Relaxed point defects in Cd2CuGaTe4 (I-4)

Each is one defect in a periodic cell, named by the atoms that it adds and removes. Nearby atoms may have rearranged, and its site needn't be the most stable one. Unless it was free, the lattice is the bulk crystal's, which may come from another functional.

Cd in place of one Te atom (Cd13Cu6Ga6Te23, charge -4), relaxed in r2SCAN:
48
Lattice="3.1605 -9.4814 -6.2151 3.1605 9.4814 -6.2151 9.4814 -3.1605 6.2151" pbc="T T T"
Cd 6.353 -3.081 -9.402
Ga 9.512 0.056 -9.182
Cd 6.59 2.929 -8.536
Te 11.304 -1.622 -7.902
Te 4.637 -1.404 -7.807
Te 7.812 -4.908 -7.74
Te 4.87 4.971 -7.611
Cd 8.088 0.891 -7.254
Cd 9.474 -3.045 -6.349
Cu 6.295 -6.308 -6.167
Cu 12.515 -0.079 -6.218
Cu 5.938 0.085 -6.205
Cd 3.174 -3.191 -6.132
Cd 15.652 -3.137 -6.095
Cu 6.401 6.324 -6.096
Te 10.54 1.488 -5.512
Te 7.514 -1.509 -4.92
Te 7.807 -7.894 -4.767
Te 11.206 -4.687 -4.757
Te 4.969 7.934 -4.728
Te 4.845 -4.882 -4.595
Te 4.735 1.586 -4.575
Te 7.789 4.723 -4.649
Te 14.097 -1.351 -4.514
Cd 9.402 0.08 -3.41
Ga 12.478 2.571 -3.446
Ga 6.432 -3.219 -3.202
Ga 12.613 -3.058 -3.183
Cd 9.519 -6.347 -3.138
Ga 6.294 3.198 -3.126
Cd 9.72 6.036 -3.069
Cd 3.069 -0.129 -3.014
Te 11.006 -1.593 -1.658
Te 7.947 1.78 -1.589
Te 11.006 -8.131 -1.474
Te 8.112 -4.492 -1.52
Te 4.785 -1.84 -1.518
Te 11.259 4.393 -1.489
Te 1.557 1.745 -1.448
Cd 5.772 -5.941 -0.818
Cu 9.474 3.241 -0.052
Cu 9.67 -3.055 -0.01
Cd 6.38 -0.024 -0.045
Cd 12.652 0.116 -0.039
Te 10.87 -4.745 1.516
Te 8.149 -1.63 1.514
Te 10.798 1.628 1.546
Ga 9.47 -0.015 3.156

Cd in place of one Te atom (Cd13Cu6Ga6Te23, charge -3, atomic moments summing to 0.5 μB), relaxed in r2SCAN:
48
Lattice="3.1605 -9.4814 -6.2151 3.1605 9.4814 -6.2151 9.4814 -3.1605 6.2151" pbc="T T T"
Cd 6.374 -3.127 -9.422
Ga 9.454 -0.117 -9.193
Cd 6.643 2.953 -8.606
Te 11.328 -1.619 -7.88
Te 4.7 -1.387 -7.837
Te 7.826 -4.922 -7.722
Te 4.881 4.942 -7.669
Cd 8.134 0.888 -7.274
Cd 9.518 -3.084 -6.346
Cu 6.297 -6.32 -6.156
Cd 3.179 -3.158 -6.166
Cu 12.539 -0.058 -6.219
Cd 15.667 -3.126 -6.114
Cu 5.961 -0.021 -6.125
Te 10.545 1.48 -5.482
Te 7.601 -1.528 -4.868
Te 4.968 7.875 -4.791
Te 7.712 -7.934 -4.688
Te 11.204 -4.714 -4.721
Te 4.841 -4.858 -4.62
Te 4.791 1.624 -4.618
Te 7.765 4.809 -4.573
Te 14.105 -1.364 -4.527
Ga 12.496 2.612 -3.465
Cd 9.424 0.11 -3.34
Ga 6.347 -3.185 -3.214
Ga 12.615 -3.056 -3.187
Cd 9.459 -6.347 -3.121
Cd 3.06 -0.079 -3.082
Ga 6.312 3.196 -3.1
Te 11.004 -1.613 -1.647
Te 11.013 -8.107 -1.486
Te 7.978 -4.478 -1.547
Te 4.767 -1.781 -1.544
Te 1.565 1.758 -1.467
Te 7.936 1.788 -1.543
Te 11.27 4.389 -1.483
Cd 5.705 -5.947 -0.634
Cu 9.603 -3.079 -0.061
Cd 12.651 0.124 -0.066
Cu 3.263 -3.181 0.035
Cd 6.335 0.007 0.004
Cu 9.484 3.251 -0.038
Te 10.861 -4.722 1.471
Te 8.144 -1.611 1.492
Te 10.812 1.622 1.533
Ga 9.469 -0.005 3.142
Cd 6.628 -3.404 3.163

Cd in place of one Ga atom (Cd13Cu6Ga5Te24, charge -1), loosely relaxed in r2SCAN:
48
Lattice="3.1605 -9.4814 -6.2151 3.1605 9.4814 -6.2151 9.4814 -3.1605 6.2151" pbc="T T T"
Cd 6.362 -3.181 -9.291
Cd 6.289 3.157 -9.273
Te 4.743 -1.423 -7.773
Te 11.087 -1.391 -7.731
Te 7.884 1.372 -7.726
Te 4.74 4.955 -7.708
Te 7.799 -4.866 -7.609
Cu 6.3 -0.053 -6.27
Cu 6.269 -6.306 -6.154
Cd 9.459 -3.143 -6.196
Cu 12.644 -0.004 -6.215
Te 4.854 1.471 -4.818
Te 7.792 4.857 -4.798
Te 7.705 -7.889 -4.702
Te 11.275 -4.764 -4.726
Te 14.033 -1.564 -4.69
Te 7.696 -1.535 -4.69
Te 11.241 1.543 -4.706
Te 4.94 7.877 -4.698
Te 4.882 -4.756 -4.649
Cd 3.144 0.016 -3.169
Ga 6.325 -9.481 -3.106
Cd 9.496 -6.319 -3.145
Ga 12.636 -3.175 -3.115
Ga 6.312 -3.137 -3.11
Cd 9.469 -0.003 -3.081
Ga 12.618 3.142 -3.106
Cd 6.324 3.151 -3.106
Te 7.942 -4.54 -1.56
Te 4.718 -1.721 -1.552
Te 11.037 -8.1 -1.529
Te 11.027 -1.801 -1.547
Te 1.615 1.771 -1.504
Te 11.036 4.543 -1.514
Te 8.031 1.695 -1.407
Cd 6.334 -6.296 -0.017
Cd 12.63 -6.323 -0.002
Cu 9.476 -3.168 -0.005
Cu 3.179 -3.109 -0.044
Cd 0.005 -0.008 -0.003
Cd 6.354 -0.014 0.014
Cd 12.618 -0.034 -0.02
Cu 9.545 3.14 0.048
Te 10.838 -4.745 1.515
Te 8.126 -1.611 1.541
Te 10.923 1.586 1.555
Cd 6.324 -3.164 3.085
Ga 9.507 0.001 3.116

Ga in place of one Te atom (Cd12Cu6Ga7Te23, charge +1), relaxed in r2SCAN:
48
Lattice="3.1605 -9.4814 -6.2151 3.1605 9.4814 -6.2151 9.4814 -3.1605 6.2151" pbc="T T T"
Cd 6.384 -3.176 -9.367
Ga 9.248 -0.047 -9.347
Te 4.928 -1.261 -7.778
Te 11.086 -1.331 -7.777
Te 7.898 -4.903 -7.687
Te 4.702 4.948 -7.729
Ga 8.082 0.975 -7.416
Cd 3.242 -3.075 -6.269
Cu 6.371 -6.353 -6.223
Cd 9.605 -3.163 -6.247
Cd 9.273 3.022 -6.089
Cu 6.295 -0.018 -5.998
Te 14.052 -1.64 -4.775
Te 4.945 7.777 -4.828
Te 7.637 -7.932 -4.652
Te 4.989 -4.746 -4.747
Te 7.817 -1.571 -4.671
Te 11.302 1.531 -4.731
Te 4.931 1.644 -4.652
Te 7.696 4.813 -4.661
Te 11.267 -4.784 -4.64
Cd 2.821 -5.962 -3.497
Cd 9.409 -6.338 -3.107
Ga 6.31 -3.155 -3.075
Ga 12.641 -3.13 -3.094
Cd 3.137 0.015 -3.115
Cd 9.538 0.056 -3.055
Ga 6.344 3.22 -3.05
Te 11.085 -8.042 -1.535
Te 7.795 -4.649 -1.47
Te 11.013 -1.819 -1.492
Te 4.726 -1.737 -1.538
Te 1.612 1.807 -1.531
Te 7.92 1.791 -1.49
Te 11.01 4.549 -1.543
Cu 9.549 -9.489 -0.054
Cu 3.217 -3.207 -0.095
Cd 0.068 -0.058 -0.09
Cu 9.41 -3.239 -0.031
Cd 6.302 0.031 0.043
Cd 12.586 -0.014 0.009
Cu 9.478 3.175 0.016
Te 10.879 -4.719 1.489
Te 8.113 -1.595 1.488
Te 10.873 1.624 1.525
Ga 9.448 -6.289 3.077
Cd 6.352 -3.107 3.108
Ga 9.484 0.012 3.089

Ga in place of one Te atom (Cd12Cu6Ga7Te23, charge +3), relaxed in r2SCAN:
48
Lattice="3.1605 -9.4814 -6.2151 3.1605 9.4814 -6.2151 9.4814 -3.1605 6.2151" pbc="T T T"
Cd 6.363 -3.293 -9.392
Ga 9.526 -0.13 -9.395
Ga 7.13 0.713 -8.116
Te 4.777 -1.426 -7.858
Te 7.886 -4.975 -7.728
Te 11.061 -1.344 -7.654
Te 4.742 4.972 -7.697
Cu 6.339 -6.342 -6.209
Cd 9.475 -3.207 -6.238
Cd 3.149 -3.22 -6.139
Cu 6.068 -0.165 -6.085
Te 4.945 1.648 -4.753
Te 7.662 -7.906 -4.666
Te 4.966 -4.815 -4.669
Te 11.242 -4.786 -4.721
Te 14.062 -1.616 -4.712
Te 7.721 -1.539 -4.747
Te 11.3 1.532 -4.676
Te 4.942 7.819 -4.746
Te 7.687 4.827 -4.639
Cd 3.003 -6.182 -3.204
Cd 9.493 -6.369 -3.131
Ga 6.282 -3.115 -3.115
Ga 12.56 -3.149 -3.142
Cd 3.181 0.043 -3.147
Cd 9.453 0.024 -3.095
Ga 6.366 3.141 -3.072
Te 7.968 -4.492 -1.608
Te 11.077 -8.089 -1.536
Te 11.019 -1.763 -1.535
Te 4.716 -1.717 -1.531
Te 1.638 1.794 -1.542
Te 7.936 1.776 -1.487
Te 11.037 4.549 -1.525
Cu 3.23 -3.183 -0.072
Cd 0.057 -0.015 -0.095
Cu 9.539 -9.448 -0.011
Cu 9.479 -3.154 -0.02
Cd 6.343 -0.005 0.017
Cd 12.58 0.021 -0.037
Cu 9.496 3.179 -0.011
Cd 6.67 -5.907 0.37
Te 10.891 -4.684 1.492
Te 8.1 -1.61 1.518
Te 10.839 1.595 1.489
Ga 9.506 -6.268 3.088
Ga 9.501 -0.013 3.092
Cd 6.348 -3.095 3.152

Ga in place of one Te atom (Cd12Cu6Ga7Te23, charge -2, atomic moments summing to 0.5 μB), relaxed in r2SCAN:
48
Lattice="3.1605 -9.4814 -6.2151 3.1605 9.4814 -6.2151 9.4814 -3.1605 6.2151" pbc="T T T"
Cd 6.336 -0.06 -12.373
Cd 6.368 -3.112 -9.392
Ga 9.269 0.169 -9.103
Cd 6.409 2.997 -9.045
Te 11.12 -1.378 -7.766
Te 7.872 -4.909 -7.745
Te 4.709 -1.439 -7.746
Te 4.787 4.964 -7.729
Ga 7.719 1.252 -7.576
Cd 9.51 -3.104 -6.275
Cu 6.19 0.031 -6.263
Cu 6.359 -6.309 -6.182
Cd 3.171 -3.232 -6.174
Cu 12.644 -0.044 -6.169
Cu 6.379 6.287 -6.183
Te 7.677 -1.49 -4.795
Te 11.25 1.644 -4.801
Te 7.707 -7.914 -4.676
Te 11.232 -4.754 -4.717
Te 14.075 -1.559 -4.661
Te 4.879 1.578 -4.671
Te 7.797 4.704 -4.734
Te 5.009 7.87 -4.716
Te 4.935 -4.816 -4.622
Cd 9.511 0.065 -3.228
Cd 9.447 -6.32 -3.13
Ga 12.643 -3.155 -3.134
Ga 6.389 -3.14 -3.141
Ga 12.636 3.122 -3.12
Ga 6.337 3.215 -3.14
Cd 9.448 6.31 -3.107
Cd 3.147 0.011 -3.05
Te 11.041 -1.723 -1.57
Te 7.924 1.773 -1.555
Te 11.016 -8.11 -1.513
Te 7.98 -4.496 -1.508
Te 4.754 -1.784 -1.524
Te 1.583 1.792 -1.467
Te 11.049 4.551 -1.529
Cd 6.189 -6.497 -0.425
Cu 9.545 -3.129 0.009
Cd 6.319 0.023 0.014
Cd 12.654 0.038 -0.034
Cu 9.472 3.168 -0.021
Te 10.903 -4.721 1.534
Te 8.109 -1.607 1.517
Te 10.859 1.607 1.52
Ga 9.476 0.001 3.122

Ga in place of one Cu atom (Cd12Cu5Ga7Te24, charge +2), relaxed in r2SCAN:
48
Lattice="3.1605 -9.4814 -6.2151 3.1605 9.4814 -6.2151 9.4814 -3.1605 6.2151" pbc="T T T"
Cd 6.403 -3.23 -9.366
Ga 9.519 -0.085 -9.359
Te 4.728 -1.441 -7.776
Te 7.91 1.435 -7.771
Te 7.894 -4.988 -7.726
Te 11.11 -1.382 -7.729
Te 4.757 4.959 -7.728
Cd 9.546 -3.211 -6.298
Cu 6.325 -6.354 -6.214
Ga 6.318 -0.003 -6.226
Cu 6.314 6.322 -6.212
Te 7.689 -7.885 -4.67
Te 4.94 -4.797 -4.71
Te 11.263 -4.772 -4.685
Te 7.752 -1.6 -4.671
Te 14.033 -1.558 -4.733
Te 4.892 1.575 -4.659
Te 11.279 1.558 -4.718
Te 7.709 4.788 -4.692
Te 4.92 7.875 -4.722
Ga 12.6 -3.083 -3.156
Cd 3.073 -6.271 -3.149
Cd 9.475 -6.326 -3.1
Ga 6.23 -3.197 -3.068
Cd 3.083 -0.08 -3.065
Cd 9.531 0.082 -3.08
Ga 6.421 3.183 -3.069
Ga 12.624 3.171 -3.103
Te 11.05 -8.09 -1.533
Te 7.91 -4.532 -1.537
Te 4.707 -1.765 -1.491
Te 11.007 -1.783 -1.522
Te 1.612 1.776 -1.525
Te 7.937 1.764 -1.471
Te 11.031 4.541 -1.518
Cd 12.592 0.036 -0.071
Cu 9.501 -9.465 -0.018
Cu 9.45 -3.161 -0.005
Cd 6.313 -0.001 0.042
Cu 9.499 3.164 0.015
Cd 12.592 -6.377 0.08
Cd 6.36 -6.266 0.075
Te 10.835 -4.723 1.5
Te 8.107 -1.595 1.514
Te 10.878 1.602 1.528
Cd 6.357 -3.154 3.105
Ga 9.488 -0.002 3.106
Cd 9.482 -3.162 6.175

Ga in place of one Cd atom (Cd11Cu6Ga7Te24, charge +1), relaxed in r2SCAN:
48
Lattice="3.1605 -9.4814 -6.2151 3.1605 9.4814 -6.2151 9.4814 -3.1605 6.2151" pbc="T T T"
Cd 6.292 -3.165 -9.34
Te 7.835 -4.954 -7.75
Te 11.03 -1.389 -7.753
Te 4.774 -1.389 -7.734
Te 7.861 1.393 -7.722
Te 4.781 4.905 -7.741
Cu 6.283 -6.356 -6.225
Cd 3.164 -3.164 -6.222
Cd 9.441 -3.18 -6.216
Cu 6.31 0.001 -6.2
Cu 12.651 -0.042 -6.242
Cd 3.169 3.138 -6.213
Cu 6.298 6.335 -6.221
Te 14.11 -1.651 -4.799
Te 4.844 7.956 -4.791
Te 7.715 -7.877 -4.715
Te 4.939 -4.76 -4.712
Te 11.247 -4.776 -4.721
Te 7.703 -1.558 -4.693
Te 4.926 1.548 -4.675
Te 11.284 1.548 -4.696
Te 7.699 4.786 -4.681
Ga 6.298 -9.43 -3.124
Cd 3.189 -6.329 -3.141
Cd 9.47 -6.314 -3.11
Ga 6.323 -3.161 -3.107
Ga 12.652 -3.212 -3.129
Cd 3.169 -0.039 -3.095
Cd 9.482 -0.002 -3.118
Ga 6.32 3.164 -3.102
Te 11.075 -1.778 -1.559
Te 11.026 -8.092 -1.519
Te 7.923 -4.546 -1.518
Te 4.737 -1.776 -1.502
Te 7.969 1.812 -1.523
Te 1.519 1.682 -1.446
Te 11.129 4.619 -1.444
Cd 6.322 -6.315 0.006
Cu 9.505 -3.159 -0.037
Cd 6.352 0.019 -0.016
Cu 9.533 3.181 0.016
Te 10.876 -4.713 1.506
Te 8.105 -1.625 1.492
Te 10.866 1.553 1.533
Ga 9.532 -6.326 3.105
Cd 6.322 -3.132 3.111
Ga 9.427 -0.02 3.116
Ga 9.482 -3.164 6.203

Cd in place of one Cu atom (Cd25Cu11Ga12Te48, charge +1), relaxed in r2SCAN:
96
Lattice="-9.4814 -9.4814 -6.2151 9.4814 -9.4814 -6.2151 6.3209 -6.3209 12.4303" pbc="T T T"
Cd -0.045 -15.734 -9.394
Te 1.678 -17.451 -7.865
Te -1.555 -14.021 -7.735
Te 4.775 -14.02 -7.742
Cd 3.214 -15.749 -6.157
Cu -0.001 -12.637 -6.217
Cu 6.328 -12.641 -6.229
Cd 3.134 -9.489 -6.215
Te 4.95 -17.412 -4.701
Te 1.375 -14.198 -4.697
Te 7.7 -14.215 -4.724
Te -7.699 -11.08 -4.724
Te -1.38 -11.084 -4.7
Te 4.92 -11.095 -4.726
Te -4.917 -7.875 -4.729
Te 1.379 -7.887 -4.693
Te 7.702 -7.881 -4.714
Te -1.516 -17.291 -4.56
Cd 9.537 -12.711 -3.187
Ga -6.255 -9.516 -3.175
Ga 6.257 -9.451 -3.172
Ga 6.333 -15.801 -3.104
Cd -3.147 -12.652 -3.119
Cd 3.163 -12.628 -3.097
Ga -0.002 -9.485 -3.103
Cd -3.156 -6.325 -3.107
Cd 3.153 -6.315 -3.119
Cd 3.234 -18.915 -3.034
Ga 0.03 -15.74 -3.038
Te 7.802 -11.006 -1.653
Te 4.742 -20.746 -1.494
Te 1.597 -17.189 -1.496
Te 7.931 -17.181 -1.518
Te -1.606 -14.394 -1.48
Te 4.697 -14.439 -1.524
Te -4.709 -10.862 -1.518
Te 1.602 -10.865 -1.513
Te -1.601 -8.1 -1.521
Te 4.717 -8.102 -1.518
Te 1.602 -4.545 -1.523
Cd -6.263 -12.689 -0.054
Cd 6.273 -6.271 -0.051
Cd 6.334 -18.948 0.004
Cu 3.154 -15.806 0.021
Cu 9.486 -15.811 0.006
Cd 0.009 -12.627 0.021
Cu -3.147 -9.486 -0.005
Cu 3.157 -9.478 -0.003
Cd 9.475 -9.487 -0.006
Cd 0.009 -6.331 -0.017
Cu 3.164 -3.162 -0.018
Cd 6.258 -12.699 0.056
Te 1.781 -20.567 1.512
Te 8.116 -20.55 1.501
Te 4.545 -17.365 1.519
Te 10.861 -17.359 1.532
Te -4.529 -14.25 1.527
Te 1.775 -14.243 1.527
Te 8.102 -14.25 1.511
Te -1.774 -11.033 1.524
Te 4.531 -11.037 1.521
Te 1.778 -7.923 1.513
Te 4.527 -4.708 1.523
Te 10.996 -11.16 1.649
Ga 3.149 -18.956 3.103
Ga 9.478 -18.959 3.116
Cd -0.008 -15.802 3.107
Cd 6.312 -15.805 3.116
Cd 12.647 -15.805 3.103
Ga -3.15 -12.639 3.108
Ga 3.15 -12.646 3.121
Cd 0.005 -9.478 3.108
Ga 3.16 -6.331 3.107
Ga 9.446 -12.707 3.166
Cd 6.247 -9.538 3.188
Te 1.557 -17.576 4.691
Te 7.87 -17.581 4.695
Te 11.085 -14.05 4.722
Te -1.556 -14.024 4.699
Te 4.768 -14.022 4.698
Te 7.875 -11.273 4.72
Te 1.558 -11.25 4.702
Te 4.747 -7.7 4.725
Te 1.553 -4.94 4.702
Cd -3.159 -15.8 6.193
Cd 3.172 -15.813 6.2
Cu 0.002 -12.639 6.205
Cu 6.31 -12.65 6.234
Cu 12.64 -12.638 6.208
Cd 3.146 -9.483 6.234
Cd 9.469 -9.484 6.233
Cu 6.324 -6.325 6.224
Te 4.93 -11.081 7.735
Te 7.698 -7.883 7.737
Ga 6.315 -9.483 9.324
Te 4.72 -8.094 10.911

One Cu vacancy (Cd24Cu11Ga12Te48, charge -1), relaxed in r2SCAN:
95
Lattice="-9.4814 -9.4814 -6.2151 9.4814 -9.4814 -6.2151 6.3209 -6.3209 12.4303" pbc="T T T"
Cd 0.05 -15.86 -9.275
Te 1.52 -17.675 -7.685
Te -1.558 -14.05 -7.729
Te 4.75 -14.034 -7.724
Cd 3.105 -15.844 -6.271
Cd 3.117 -22.07 -6.153
Cu 0.003 -12.656 -6.217
Cu 6.32 -12.652 -6.211
Cd 3.149 -9.49 -6.213
Cd 9.477 -9.481 -6.19
Te -1.28 -17.438 -4.748
Te 4.908 -17.402 -4.696
Te 1.383 -14.212 -4.69
Te 7.708 -14.194 -4.681
Te -7.699 -11.077 -4.685
Te -1.378 -11.083 -4.7
Te 4.92 -11.095 -4.706
Te -4.92 -7.872 -4.712
Te 1.383 -7.875 -4.696
Te 7.701 -7.886 -4.679
Cd 3.097 -19.012 -3.151
Ga -0.048 -15.815 -3.117
Ga 6.302 -15.807 -3.116
Cd 3.155 -12.658 -3.114
Cd -3.173 -12.629 -3.101
Cd 9.43 -12.578 -3.058
Ga -0.003 -9.476 -3.102
Ga 6.331 -9.534 -3.095
Ga -6.331 -9.429 -3.095
Cd -3.164 -6.31 -3.108
Cd 3.174 -6.324 -3.103
Te 4.706 -20.733 -1.517
Te 1.601 -17.178 -1.529
Te 7.916 -17.182 -1.516
Te -1.605 -14.398 -1.506
Te 4.73 -14.411 -1.508
Te -4.729 -10.861 -1.518
Te 1.606 -10.864 -1.516
Te 7.96 -10.766 -1.469
Te -1.603 -8.085 -1.511
Te 4.732 -8.094 -1.521
Te 1.604 -4.544 -1.517
Cd 6.373 -12.603 -0.065
Cd 0.005 -18.959 -0.024
Cd 6.316 -18.962 0.002
Cu -3.164 -15.797 0
Cu 3.163 -15.804 -0.013
Cu 9.48 -15.788 -0.006
Cd -0.001 -12.63 0.006
Cu -3.175 -9.467 0.001
Cu 3.174 -9.482 -0.003
Cd -0.001 -6.311 0.015
Cu 3.156 -3.154 0.009
Cd 6.36 -6.366 0.066
Te 1.776 -20.557 1.511
Te 8.09 -20.57 1.522
Te 4.538 -17.362 1.521
Te 10.864 -17.358 1.514
Te -4.551 -14.233 1.515
Te 1.784 -14.239 1.513
Te 8.103 -14.23 1.52
Te -1.783 -11.03 1.52
Te 4.573 -11.036 1.512
Te 10.765 -11.001 1.471
Te 1.783 -7.919 1.518
Te 4.549 -4.723 1.511
Ga 3.168 -18.976 3.118
Ga 9.482 -18.965 3.107
Cd 0.007 -15.799 3.103
Cd 6.332 -15.796 3.085
Cd 12.642 -15.798 3.11
Ga -3.167 -12.638 3.115
Ga 3.18 -12.63 3.093
Ga 9.535 -12.631 3.098
Cd -0.002 -9.47 3.107
Cd 6.388 -9.428 3.058
Ga 3.155 -6.303 3.12
Te 1.56 -17.578 4.699
Te 7.871 -17.58 4.691
Te -1.561 -14.03 4.701
Te 4.769 -14.029 4.69
Te 11.086 -14.043 4.717
Te 1.564 -11.254 4.689
Te 7.889 -11.26 4.683
Te 4.772 -7.708 4.688
Te 1.557 -4.911 4.701
Cd 3.171 -15.801 6.21
Cu 12.648 -12.652 6.227
Cu 0.002 -12.636 6.207
Cu 6.331 -12.637 6.2
Cd 3.165 -9.475 6.21
Te 4.941 -11.083 7.727
Te 7.707 -7.878 7.729
Ga 6.32 -9.476 9.325
Te 4.716 -8.098 10.919

Cu in place of one Cd atom (Cd23Cu13Ga12Te48, charge -1), relaxed in r2SCAN:
96
Lattice="-9.4814 -9.4814 -6.2151 9.4814 -9.4814 -6.2151 6.3209 -6.3209 12.4303" pbc="T T T"
Cd -0.047 -15.862 -9.398
Te -1.55 -14.049 -7.756
Te 1.566 -17.566 -7.746
Te 4.789 -14.006 -7.728
Cu 0.008 -18.962 -6.233
Cd 3.172 -15.802 -6.245
Cu 0.003 -12.656 -6.231
Cu 6.375 -12.596 -6.239
Cu -9.478 -9.481 -6.211
Cd -3.177 -9.479 -6.212
Cd 3.167 -9.486 -6.212
Te -7.826 -10.954 -4.832
Te 7.829 -8.011 -4.833
Te -1.381 -17.404 -4.707
Te 4.94 -17.402 -4.699
Te 1.39 -14.209 -4.703
Te 7.701 -14.197 -4.698
Te -1.383 -11.091 -4.709
Te 4.943 -11.091 -4.696
Te -4.94 -7.875 -4.693
Te 1.383 -7.882 -4.694
Cd 9.531 -12.583 -3.178
Ga -6.381 -9.518 -3.169
Ga 6.38 -9.446 -3.169
Cd 3.174 -18.971 -3.1
Ga 0 -15.803 -3.106
Ga 6.328 -15.798 -3.107
Cd -3.169 -12.642 -3.105
Cd 3.173 -12.638 -3.125
Ga -0.008 -9.485 -3.107
Cd -3.175 -6.326 -3.114
Cd 3.163 -6.311 -3.099
Te 4.721 -20.738 -1.521
Te 1.605 -17.19 -1.516
Te 7.927 -17.192 -1.51
Te -1.606 -14.421 -1.511
Te 4.716 -14.415 -1.515
Te -4.747 -10.867 -1.539
Te 1.603 -10.874 -1.522
Te 7.926 -10.872 -1.531
Te -1.61 -8.107 -1.512
Te 4.745 -8.098 -1.543
Te 1.604 -4.547 -1.521
Cu 3.215 -22.168 0.026
Cd 0.008 -18.963 0.028
Cd 6.322 -18.973 0.006
Cu 3.153 -15.796 0.009
Cu 9.495 -15.801 0.001
Cd -0.001 -12.642 0.01
Cd 6.336 -12.632 -0.017
Cu -3.17 -9.505 0.001
Cu 3.176 -9.481 -0.02
Cd -0.003 -6.318 -0.004
Cd 6.308 -6.309 0
Cu 3.107 -3.117 0.03
Te 1.802 -20.589 1.511
Te 8.107 -20.571 1.515
Te 4.542 -17.362 1.522
Te 10.884 -17.351 1.535
Te 1.757 -14.253 1.542
Te -4.552 -14.243 1.528
Te 8.1 -14.24 1.516
Te -1.786 -11.063 1.539
Te 4.548 -11.045 1.516
Te 10.865 -11.035 1.521
Te 1.785 -7.928 1.511
Te 4.519 -4.699 1.512
Ga 3.15 -18.966 3.114
Ga 9.491 -18.972 3.099
Cd 6.322 -15.798 3.106
Ga 3.149 -12.638 3.113
Ga 9.489 -12.644 3.119
Cd -0.001 -9.488 3.104
Cd 6.325 -9.479 3.109
Ga 3.159 -6.315 3.114
Cd -0.061 -15.76 3.184
Cd 12.702 -15.848 3.182
Ga -3.123 -12.704 3.168
Te 1.55 -17.588 4.705
Te 7.882 -17.579 4.69
Te 4.762 -14.023 4.704
Te 11.092 -14.021 4.71
Te 1.534 -11.275 4.71
Te 7.882 -11.253 4.71
Te 4.76 -7.711 4.706
Te 1.549 -4.917 4.682
Te -1.685 -14.15 4.835
Cu -0.048 -12.692 6.183
Cu 6.311 -12.628 6.234
Cd 3.148 -9.493 6.223
Cu 6.321 -6.328 6.235
Cd 3.168 -3.17 6.226
Te 7.713 -7.893 7.748
Te 4.933 -11.063 7.764
Ga 6.277 -9.424 9.389
Te 4.846 -7.97 11.054
